Relaxed crystal structures

Sr2CoRu3Si4 (P-4m2), relaxed in r2SCAN:
{"group": "P-4m2", "cell": {"a": 4.159, "c": 10.339}, "sites": [["Sr", "2g", 0, 0.5, 0.2485], ["Co", "1a", 0, 0, 0], ["Ru", "1b", 0.5, 0.5, 0], ["Ru", "1c", 0.5, 0.5, 0.5], ["Ru", "1d", 0, 0, 0.5], ["Si", "2g", 0, 0.5, 0.605], ["Si", "2g", 0, 0.5, 0.8971]]}

Y2Ru2Si (C2/c), relaxed in r2SCAN:
{"group": "C2/c", "cell": {"a": 10.137, "b": 5.451, "c": 7.277, "beta": 102.56}, "sites": [["Y", "8f", 0.1419, 0.1426, 0.1418], ["Ru", "8f", 0.1325, 0.3552, 0.5134], ["Si", "4e", 0, 0.5946, 0.25]]}

Y2Ru2Si (Immm), relaxed in r2SCAN:
{"group": "Immm", "cell": {"a": 3.727, "b": 5.967, "c": 8.791}, "sites": [["Y", "4i", 0, 0, 0.3012], ["Ru", "4g", 0, 0.2483, 0], ["Si", "2b", 0, 0.5, 0.5]]}
